Relaxed structures: R-3m Ba3P2O8(0001) on Fd-3m Ge(100)

3 cells of Ba3P2O8(0001) on 5 of Ge(100), with [1-210] along [001]; the film is strained by +1.5% and −2.3% in the plane and +0.6% along its normal. The learned potential PET-MAD placed the film on the substrate, for up to three pairs of terminations. DFT then relaxed up to 6 Å on each side of the interface, with the rest of the substrate held and the rest of the film rigid, and the same atoms of each slab alone.

The interface (27 Ba, 80 Ge, 10 H, 72 O and 18 P atoms), relaxed in r2SCAN+rVV10:
207
Lattice="4.0008 4.0008 0 -12.0024 8.0016 0 0 0 57.6" pbc="T T F"
H -2.807 2.016 6.801
H -1.188 2.007 6.806
H 1.194 2.016 6.801
H -6.807 6.016 6.801
H -5.189 6.008 6.806
H -2.807 6.016 6.801
H -1.188 6.008 6.806
H -9.19 10.009 6.806
H -6.807 10.017 6.801
H -5.189 10.009 6.806
Ge 0.005 2.009 7.745
Ge -7.996 6.01 7.745
Ge -3.996 6.01 7.745
Ge 0.005 6.01 7.745
Ge -7.996 10.011 7.745
Ge 0.003 0.008 9.122
Ge -3.997 4.009 9.122
Ge 0.003 4.009 9.122
Ge -7.998 8.01 9.122
Ge -3.997 8.01 9.122
Ge -5.998 4.005 10.531
Ge -1.997 4.005 10.531
Ge 2.004 4.005 10.531
Ge -9.999 8.006 10.531
Ge -5.998 8.006 10.531
Ge -1.999 2.005 11.953
Ge 2.001 2.005 11.953
Ge -6 6.005 11.953
Ge -1.999 6.005 11.953
Ge -6 10.006 11.953
Ge 0 2 13.369
Ge -8.002 6.001 13.369
Ge -4.001 6.001 13.369
Ge 0 6.001 13.369
Ge -8.002 10.002 13.369
Ge 0 0 14.784
Ge -4.001 4.001 14.784
Ge 0 4.001 14.784
Ge -8.002 8.002 14.784
Ge -4.001 8.002 14.784
Ge -6.001 4.001 16.198
Ge -2 4.001 16.198
Ge 2 4.001 16.198
Ge -10.002 8.002 16.198
Ge -6.001 8.002 16.198
Ge -2 2 17.613
Ge 2 2 17.613
Ge -6.001 6.001 17.613
Ge -2 6.001 17.613
Ge -6.001 10.002 17.613
Ge 0 2 19.027
Ge -8.002 6.001 19.027
Ge -4.001 6.001 19.027
Ge 0 6.001 19.027
Ge -8.002 10.002 19.027
Ge 0 0 20.442
Ge -4.001 4.001 20.442
Ge 0 4.001 20.442
Ge -8.002 8.002 20.442
Ge -4.001 8.002 20.442
Ge -6.001 4.001 21.856
Ge -2 4.001 21.856
Ge 2 4.001 21.856
Ge -10.002 8.002 21.856
Ge -6.001 8.002 21.856
Ge -2 2 23.271
Ge 2 2 23.271
Ge -6.001 6.001 23.271
Ge -2 6.001 23.271
Ge -6.001 10.002 23.271
Ge -3.994 5.989 24.607
Ge 0.007 1.908 24.701
Ge -8.009 6.033 24.735
Ge -0.008 5.961 24.727
Ge -7.998 10.066 24.676
Ge 0.014 3.881 26.128
Ge -4.021 4.054 26.062
Ge -4.011 7.923 26.056
Ge -8.036 8.113 26.111
Ge -7.98 11.967 26.255
Ge -2.021 3.991 27.52
Ge -1.993 7.849 27.497
Ge -5.972 8.087 27.511
Ge 1.987 3.764 27.734
Ge -9.931 8.042 27.699
Ge 0.949 5.889 28.329
Ge -6.905 5.982 28.309
Ge -1.47 5.92 29.013
Ge -5.259 9.993 28.953
Ge 1.008 1.838 29.142
O 1.716 1.888 31.017
Ba -7.49 9.523 31.439
Ba -1.113 3.048 31.478
Ba -6.295 4.21 31.507
O -0.105 0.315 31.817
O -9.679 7.587 31.825
O -3.708 3.398 32.041
O 0.911 4.971 31.955
O -4.361 6.279 31.993
O -6.767 6.975 32.049
P -10.657 8.73 32.086
O -4.959 8.711 32.09
O -1.485 5.643 32.237
P -0.039 6.001 32.61
P -5.35 7.298 32.575
O -10.463 9.307 33.487
Ba 2.221 3.879 33.978
Ba -8.461 6.44 34.014
O -0.948 2.993 34.083
O -6.26 4.285 34.137
Ba -3.237 5.102 34.101
O 0.152 6.001 34.138
O -5.335 7.262 34.12
O -7.456 9.833 34.081
P -0.889 2.946 35.616
P -7.54 9.681 35.609
P -6.264 4.262 35.673
O -7.958 8.253 36.034
O -1.23 1.514 36.115
O 0.537 3.305 36.114
O -1.903 3.946 36.218
O -4.862 4.635 36.218
O -7.293 5.287 36.209
O -2.64 6.849 36.183
O -6.147 10.024 36.205
O -8.579 10.682 36.171
Ba 0.004 6.046 36.704
Ba -5.331 7.38 36.704
Ba -10.665 8.713 36.704
Ba 2.228 3.819 38.451
Ba -3.107 5.153 38.451
Ba -8.441 6.486 38.451
O 0.145 1.899 38.964
O -2.284 2.55 39.003
O -0.505 4.338 39.008
O -5.839 5.671 39.008
O -1.188 7.234 38.964
O -3.617 7.884 39.003
O -6.523 8.568 38.964
O -8.952 9.218 39.003
O -7.173 11.006 39.008
P -0.872 2.922 39.523
P -6.207 4.255 39.523
P -7.54 9.59 39.523
O -0.851 2.899 41.057
O 2.196 3.848 41.107
O -6.185 4.233 41.057
O -3.138 5.182 41.107
Ba 0.006 6.047 41.082
O -8.472 6.515 41.107
Ba -5.328 7.381 41.082
Ba -10.663 8.714 41.082
O -7.519 9.567 41.057
P 2.217 3.832 42.641
P -3.118 5.166 42.641
P -8.452 6.499 42.641
O 1.844 2.419 43.162
O -3.49 3.753 43.162
O 3.629 4.202 43.16
O 1.203 4.86 43.196
O -1.705 5.536 43.16
O -4.131 6.193 43.196
O -7.039 6.869 43.16
O -9.465 7.527 43.196
O -4.824 9.087 43.162
Ba -0.886 2.934 43.713
Ba -6.22 4.268 43.713
Ba -7.554 9.602 43.713
Ba 0.005 6.042 45.46
Ba -5.329 7.375 45.46
Ba -10.664 8.709 45.46
O -1.394 1.226 46.017
O 0.828 3.439 46.012
O -2.077 4.122 45.973
O -4.506 4.772 46.012
O -7.412 5.456 45.973
O -2.728 6.56 46.017
O -8.062 7.894 46.017
O -5.84 10.107 46.012
O -8.745 10.79 45.973
P 2.24 3.81 46.523
P -3.094 5.144 46.523
P -8.428 6.478 46.523
Ba -0.868 2.928 48.118
O 2.262 3.785 48.063
Ba -6.203 4.261 48.118
O -3.072 5.119 48.063
O -0.038 6.07 48.084
O -8.407 6.452 48.063
O -5.373 7.404 48.084
O -10.707 8.737 48.084
Ba -7.536 9.596 48.118
P 0 6.047 49.626
P -5.334 7.381 49.626
P -10.669 8.715 49.626
O -2.588 2.414 50.138
O -3.921 7.748 50.138
O -9.256 9.082 50.138
O 0.327 1.725 50.207
O -0.361 4.638 50.152
O -5.695 5.972 50.152
O -1.007 7.059 50.207
O -6.341 8.393 50.207
O -7.029 11.306 50.152
Ba 2.247 3.805 50.601
Ba -3.088 5.138 50.601
Ba -8.422 6.472 50.601

The strained slab of R-3m Ba3P2O8(0001) alone (27 Ba, 72 O and 18 P atoms), relaxed in r2SCAN+rVV10:
117
Lattice="4.0008 4.0008 0 -12.0024 8.0016 0 0 0 33.6" pbc="T T F"
Ba -0.822 2.831 7.289
Ba -6.157 4.165 7.289
Ba -7.49 9.499 7.289
O -4.235 6.243 7.65
O -9.569 7.577 7.65
O 0.012 0.222 7.728
O 1.788 1.997 7.724
O -3.546 3.33 7.724
O 1.099 4.909 7.65
O -1.322 5.556 7.728
O -6.656 6.89 7.728
O -4.88 8.665 7.725
P 0.093 5.918 8.241
P -5.241 7.251 8.241
P -10.576 8.585 8.241
O -0.827 2.841 9.819
Ba 2.292 3.714 9.762
O -6.161 4.175 9.819
Ba -3.042 5.048 9.762
O 0.135 5.88 9.783
Ba -8.376 6.383 9.762
O -5.199 7.213 9.783
O -10.533 8.546 9.783
O -7.495 9.508 9.819
P -0.81 2.82 11.36
P -6.145 4.154 11.36
P -7.478 9.488 11.36
O -1.183 1.406 11.868
O 0.603 3.193 11.872
O -1.832 3.842 11.905
O -4.731 4.527 11.872
O -7.167 5.175 11.905
O -2.517 6.741 11.869
O -7.851 8.074 11.869
O -6.065 9.861 11.871
O -8.5 10.51 11.905
Ba 0.097 5.914 12.42
Ba -5.237 7.248 12.42
Ba -10.572 8.581 12.42
Ba 2.321 3.687 14.166
Ba -3.013 5.021 14.166
Ba -8.348 6.354 14.166
O 0.239 1.768 14.679
O -2.19 2.418 14.718
O -0.411 4.206 14.723
O -5.746 5.539 14.723
O -1.095 7.102 14.679
O -3.524 7.752 14.718
O -6.429 8.436 14.679
O -8.858 9.086 14.718
O -7.079 10.874 14.723
P -0.779 2.79 15.238
P -6.113 4.123 15.238
P -7.447 9.458 15.238
O -0.757 2.767 16.773
O 2.29 3.716 16.823
O -6.092 4.101 16.773
O -3.045 5.05 16.823
Ba 0.1 5.915 16.797
O -8.379 6.383 16.823
Ba -5.235 7.249 16.797
Ba -10.569 8.582 16.797
O -7.425 9.435 16.773
P 2.31 3.7 18.357
P -3.024 5.034 18.357
P -8.359 6.367 18.357
O 1.938 2.287 18.877
O -3.397 3.621 18.877
O 3.723 4.07 18.875
O 1.297 4.728 18.912
O -1.612 5.404 18.875
O -4.038 6.061 18.912
O -6.946 6.737 18.875
O -9.372 7.395 18.912
O -4.73 8.955 18.877
Ba -0.792 2.802 19.429
Ba -6.127 4.136 19.429
Ba -7.46 9.47 19.429
Ba 0.099 5.91 21.176
Ba -5.236 7.244 21.176
Ba -10.57 8.577 21.176
O -1.301 1.094 21.733
O 0.922 3.307 21.728
O -1.984 3.99 21.688
O -4.413 4.64 21.728
O -7.318 5.324 21.688
O -2.634 6.428 21.733
O -7.969 7.762 21.733
O -5.746 9.975 21.728
O -8.652 10.658 21.688
P 2.334 3.678 22.239
P -3.001 5.012 22.239
P -8.335 6.346 22.239
Ba -0.775 2.796 23.834
O 2.356 3.653 23.778
Ba -6.109 4.13 23.834
O -2.979 4.987 23.778
O 0.055 5.938 23.799
O -8.313 6.32 23.778
O -5.279 7.272 23.799
O -10.614 8.605 23.799
Ba -7.443 9.464 23.834
P 0.093 5.916 25.342
P -5.241 7.249 25.342
P -10.575 8.583 25.342
O 0.42 1.593 25.922
O -2.494 2.282 25.854
O -0.267 4.506 25.868
O -5.602 5.84 25.868
O -0.913 6.927 25.922
O -3.828 7.616 25.854
O -6.248 8.261 25.922
O -9.162 8.95 25.854
O -6.935 11.174 25.868
Ba 2.34 3.673 26.316
Ba -2.994 5.006 26.316
Ba -8.329 6.34 26.316
